Relaxed structures: C2/c Y2SiO5(11-1) on Fddd RuAl2(001)

1 cell of Y2SiO5(11-1) on 4 of RuAl2(001), with [1-10] along [3-10]; the film is strained by +1.9% and −3.2% in the plane and +0.2% along its normal. The learned potential PET-MAD placed the film on the substrate, for up to three pairs of terminations. DFT then relaxed up to 6 Å on each side of the interface, with the rest of the substrate held and the rest of the film rigid, and the same atoms of each slab alone.

The interface (88 Al, 80 O, 44 Ru, 16 Si and 32 Y atoms), relaxed in r2SCAN+rVV10:
260
Lattice="-0.1541 8.0941 0 -9.2459 0 0 0 0 60.48" pbc="T T F"
Al -5.76 0.654 7.342
Al -1.137 0.654 7.342
Al -5.881 3.387 7.339
Al -1.258 3.387 7.339
Al -8.149 4.701 7.342
Al -3.526 4.701 7.342
Al -8.269 7.434 7.339
Al -3.647 7.434 7.339
Ru -8.129 2.02 7.541
Ru -3.506 2.02 7.541
Ru -5.894 6.067 7.541
Ru -1.272 6.067 7.541
Al -6.986 1.321 9.608
Al -2.363 1.321 9.608
Al -9.282 2.719 9.607
Al -4.659 2.719 9.607
Al -4.752 5.368 9.608
Al -0.129 5.368 9.608
Al -7.048 6.766 9.607
Al -2.425 6.766 9.607
Ru -7.014 4.043 9.685
Ru -2.391 4.043 9.685
Ru -4.779 8.09 9.685
Ru -0.156 8.09 9.685
Al -4.68 1.334 11.813
Al -0.057 1.334 11.813
Al -6.956 2.709 11.813
Al -2.333 2.709 11.813
Ru -4.701 4.045 11.843
Ru -0.078 4.045 11.843
Al -7.069 5.381 11.813
Al -2.446 5.381 11.813
Al -9.344 6.756 11.813
Al -4.721 6.756 11.813
Ru -7.09 8.092 11.843
Ru -2.467 8.092 11.843
Al -8.074 0.692 14.004
Al -3.451 0.692 14.004
Ru -5.817 2.024 14.004
Ru -1.194 2.024 14.004
Al -8.183 3.356 14.004
Al -3.56 3.356 14.004
Al -5.84 4.739 14.004
Al -1.217 4.739 14.004
Ru -8.206 6.071 14.004
Ru -3.583 6.071 14.004
Al -5.949 7.403 14.004
Al -1.326 7.403 14.004
Al -5.763 0.692 16.197
Al -1.14 0.692 16.197
Ru -8.129 2.024 16.197
Ru -3.506 2.024 16.197
Al -5.872 3.356 16.197
Al -1.249 3.356 16.197
Al -8.151 4.739 16.197
Al -3.528 4.739 16.197
Ru -5.894 6.071 16.197
Ru -1.271 6.071 16.197
Al -8.26 7.403 16.197
Al -3.637 7.403 16.197
Ru -4.623 0 18.39
Ru 0 0 18.39
Al -6.989 1.332 18.39
Al -2.366 1.332 18.39
Al -9.269 2.715 18.39
Al -4.646 2.715 18.39
Ru -7.011 4.047 18.39
Ru -2.389 4.047 18.39
Al -4.754 5.379 18.39
Al -0.132 5.379 18.39
Al -7.034 6.762 18.39
Al -2.411 6.762 18.39
Ru -6.934 0 20.583
Ru -2.312 0 20.583
Al -4.677 1.332 20.583
Al -0.054 1.332 20.583
Al -6.957 2.715 20.583
Al -2.334 2.715 20.583
Ru -4.7 4.047 20.583
Ru -0.077 4.047 20.583
Al -7.066 5.379 20.583
Al -2.443 5.379 20.583
Al -9.345 6.762 20.583
Al -4.723 6.762 20.583
Al -8.074 0.692 22.776
Al -3.451 0.692 22.776
Ru -5.817 2.024 22.776
Ru -1.194 2.024 22.776
Al -8.183 3.356 22.776
Al -3.56 3.356 22.776
Al -5.84 4.739 22.776
Al -1.217 4.739 22.776
Ru -8.206 6.071 22.776
Ru -3.583 6.071 22.776
Al -5.949 7.403 22.776
Al -1.326 7.403 22.776
Al -5.768 0.698 24.985
Al -1.128 0.687 24.954
Ru -8.122 2.029 24.96
Ru -3.516 2.032 24.964
Al -5.882 3.364 24.972
Al -1.263 3.356 24.956
Al -8.187 4.744 25.011
Al -3.537 4.748 24.987
Ru -5.89 6.063 24.97
Ru -1.27 6.062 24.962
Al -8.258 7.4 24.952
Al -3.652 7.409 24.963
Al -2.346 1.358 27.112
Al -9.267 2.759 27.145
Al -2.412 6.745 27.111
Al -7.04 6.768 27.143
Ru -9.385 8.089 27.106
Al -7.019 1.331 27.182
Al -4.657 2.69 27.181
Ru -7.021 4.041 27.164
Ru -2.355 4.056 27.164
Al -4.768 5.419 27.213
Ru -4.779 8.088 27.188
Al -0.115 5.481 27.329
Ru -2.236 0.004 29.187
Al -9.205 1.259 29.289
Ru -4.692 4.031 29.308
Ru -7.161 8.033 29.308
Al -4.609 1.271 29.445
Al -6.896 2.701 29.428
Al -2.384 2.757 29.358
Ru -9.302 4.003 29.424
Al -6.994 5.354 29.367
Al -2.389 5.389 29.399
Al -4.67 6.765 29.571
Al -0.164 6.847 30.037
O -5.214 0.009 30.779
O -8.974 3.853 31.521
Y -2.109 0.537 31.755
O -6.815 2.219 32.01
O -0.718 6.971 32.013
Y -4.712 3.649 32.134
Si -7.692 3.502 32.453
O -2.668 2.491 32.571
O -6.625 4.7 32.713
Y -5.951 0.287 32.844
Y -1.373 4.225 32.955
O -3.456 5.227 33.128
O -3.68 7.895 33.3
Si -0.227 7.336 33.535
O -7.887 7.473 33.663
O -8.479 3.437 33.889
O -0.84 0.594 34.041
O -4.968 2.133 33.966
Si -3.954 6.458 34.06
O -5.529 6.61 34.348
O -0.548 5.968 34.39
Y -2.866 1.488 34.805
Y -7.428 5.455 34.822
O -1.736 3.351 35.072
Si -5.58 2.474 35.455
O -3.254 6.405 35.529
O -6.932 1.614 35.657
Y -9.041 2.333 35.705
O -5.767 4.054 35.685
Y -1.521 5.215 36.299
O -4.456 1.764 36.408
O -8.729 4.326 36.559
O -6.99 6.507 36.762
O -1.915 0.958 36.922
Y -4.912 5.685 37.015
Y -6.602 0.446 37.61
O -0.659 6.833 37.634
O -8.696 1.232 37.664
O -3.117 4.535 37.746
Si -0.771 0.309 37.88
O -4.813 7.543 38.222
Y -8.23 5.409 38.445
Y -3.548 1.326 38.496
O -5.668 2.186 38.779
O -5.836 4.906 38.947
O -0.912 4.459 39.151
Si -2.523 4.54 39.261
O -1.342 0.625 39.392
O -7.36 7.362 39.505
Si -6.18 3.447 39.636
O -7.791 3.53 39.747
O -2.867 3.082 39.951
O -3.038 5.803 40.116
Y -5.155 6.661 40.399
Y -0.472 2.577 40.451
O -3.89 0.446 40.671
Si -7.931 7.679 41.017
O -5.585 3.45 41.151
O -9.253 6.759 41.234
O -8.041 1.155 41.261
Y -2.101 7.54 41.286
Y -3.791 2.301 41.882
O -6.789 7.027 41.976
O -1.714 1.477 42.137
O -9.245 3.601 42.364
O -4.325 6.146 42.524
Y -7.167 2.779 42.618
O -2.915 3.927 43.237
Y -9.011 5.634 43.212
O -5.372 1.629 43.348
O -1.859 6.42 43.267
Si -3.18 5.497 43.483
O -7.068 4.636 43.825
Y -1.239 2.503 44.047
Y -5.957 6.514 44.099
O -8.077 7.374 44.382
O -8.091 2 44.549
O -3.167 1.553 44.753
Si -4.778 1.634 44.864
O -3.752 5.813 44.994
O -0.369 4.456 45.108
Si -8.435 0.541 45.239
O -0.8 0.624 45.35
O -5.122 0.175 45.554
O -5.293 2.897 45.718
Y -7.411 3.755 46.002
Y -2.881 7.765 46.053
O -6.299 5.634 46.274
Si -0.94 4.773 46.619
O -7.84 0.544 46.754
O -2.263 3.853 46.837
Y -4.356 4.633 46.888
O -1.204 6.343 46.863
Y -6.2 7.489 47.484
O -9.044 4.121 47.579
O -4.123 6.665 47.739
O -2.234 0.713 47.943
O -6.532 3.28 48.064
Y -0.353 7.943 48.215
O -5.16 1.012 48.829
Y -1.984 2.721 48.833
O -4.082 3.507 48.878
Si -5.405 2.582 49.006
O -7.781 6.963 49.049
O -9.25 1.713 49.434
Y -8.182 3.599 49.645
Y -3.653 7.66 49.758
O -1.264 7.134 50.147
O -1.01 4.403 50.158
O -5.555 6.59 50.294
O -6.045 2.937 50.484
Si -7.139 6.815 50.536
O -2.527 1.506 50.617
Si -1.525 5.715 50.996
O -7.519 5.309 51.108
O -3.146 5.749 51.07
Y -0.372 0.808 51.528
Y -5.019 4.734 51.6
O -7.572 8.013 51.557
O -8.377 2.576 51.976
O -4.38 0.474 52.067
Si -3.175 1.582 52.153
Y -6.164 1.819 52.341
O -4.001 2.956 52.383
O -0.772 5.857 52.416
Y -8.391 4.447 52.909
O -1.869 1.284 53.038
O -6.35 3.946 53.236

The strained slab of C2/c Y2SiO5(11-1) alone (80 O, 16 Si and 32 Y atoms), relaxed in r2SCAN+rVV10:
128
Lattice="-0.1541 8.0941 0 -9.2459 0 0 0 0 35.84" pbc="T T F"
O -4.574 1.181 6.949
O -9.069 3.86 7.132
Y -2.53 0.685 7.266
O -6.941 2.169 7.78
Y -4.77 3.307 7.823
O -1.096 7.335 7.764
Si -7.761 3.548 8.013
O -6.549 4.649 8.099
O -2.55 2.559 8.192
Y -5.921 0.395 8.574
Y -1.32 4.327 8.648
O -3.527 5.212 8.617
O -7.95 7.472 9.09
O -3.582 7.917 9.062
Si -0.325 7.5 9.175
O -8.41 3.625 9.548
Si -3.958 6.41 9.637
O -4.883 2.2 9.685
O -5.542 6.631 9.883
O -0.687 0.726 9.998
O -0.575 6.089 10.038
Y -7.445 5.56 10.42
Y -2.758 1.519 10.529
O -1.689 3.411 10.732
O -3.308 6.256 11.12
Si -5.534 2.544 11.16
O -6.858 1.618 11.28
Y -8.954 2.409 11.337
O -5.787 4.114 11.344
Y -1.494 5.269 11.962
O -4.408 1.846 12.105
O -8.705 4.411 12.221
O -6.974 6.553 12.432
O -1.899 1.005 12.592
Y -4.896 5.731 12.686
Y -6.586 0.493 13.28
O -8.68 1.278 13.335
O -0.643 6.879 13.305
O -3.101 4.582 13.416
Si -0.755 0.355 13.551
O -4.797 7.589 13.893
Y -8.214 5.455 14.115
Y -3.532 1.372 14.167
O -5.652 2.232 14.45
O -5.82 4.952 14.617
O -0.896 4.506 14.821
Si -2.507 4.587 14.932
O -1.326 0.671 15.062
O -7.344 7.409 15.176
Si -6.164 3.494 15.306
O -7.775 3.576 15.418
O -2.851 3.128 15.621
O -3.022 5.849 15.786
Y -0.456 2.623 16.121
Y -5.139 6.707 16.07
O -3.874 0.492 16.342
Si -7.914 7.725 16.687
O -5.569 3.497 16.821
O -8.024 1.201 16.931
O -9.237 6.805 16.905
Y -2.085 7.586 16.956
Y -3.774 2.347 17.552
O -6.773 7.073 17.647
O -1.698 1.523 17.807
O -9.229 3.647 18.034
O -4.309 6.193 18.195
Y -7.151 2.825 18.288
O -2.898 3.973 18.907
Y -8.995 5.681 18.883
O -1.843 6.466 18.937
O -5.356 1.675 19.019
Si -3.164 5.543 19.153
O -7.052 4.683 19.495
Y -1.223 2.549 19.718
Y -5.941 6.56 19.769
O -8.061 7.42 20.052
O -8.075 2.046 20.22
O -3.151 1.6 20.424
Si -4.762 1.68 20.534
O -3.736 5.859 20.664
O -0.353 4.502 20.778
Si -8.419 0.587 20.909
O -0.784 0.67 21.02
O -5.106 0.222 21.224
O -5.277 2.943 21.388
Y -7.394 3.801 21.672
Y -2.865 7.811 21.724
O -6.283 5.68 21.944
Si -0.924 4.819 22.29
O -7.824 0.591 22.424
O -2.246 3.899 22.507
O -1.188 6.389 22.534
Y -4.34 4.68 22.559
O -9.028 4.167 23.249
Y -6.184 7.535 23.155
O -4.107 6.711 23.41
O -2.218 0.759 23.614
O -6.516 3.326 23.734
Y -0.337 7.989 23.886
O -5.144 1.058 24.499
Y -1.968 2.767 24.503
O -4.066 3.553 24.548
Si -5.389 2.629 24.677
O -7.765 7.009 24.72
O -9.233 1.759 25.105
Y -8.166 3.646 25.315
Y -3.637 7.706 25.428
O -0.994 4.45 25.829
O -1.248 7.18 25.817
O -5.539 6.637 25.964
O -6.029 2.984 26.154
Si -7.123 6.861 26.207
O -2.511 1.553 26.287
O -3.13 5.795 26.741
Si -1.509 5.761 26.667
O -7.503 5.356 26.778
Y -0.356 0.855 27.198
O -7.556 8.059 27.227
Y -5.003 4.781 27.27
O -8.361 2.622 27.646
O -4.364 0.52 27.738
Si -3.158 1.629 27.823
Y -6.148 1.865 28.012
O -3.985 3.002 28.053
O -0.755 5.904 28.087
Y -8.375 4.493 28.58
O -1.853 1.33 28.708
O -6.334 3.992 28.906
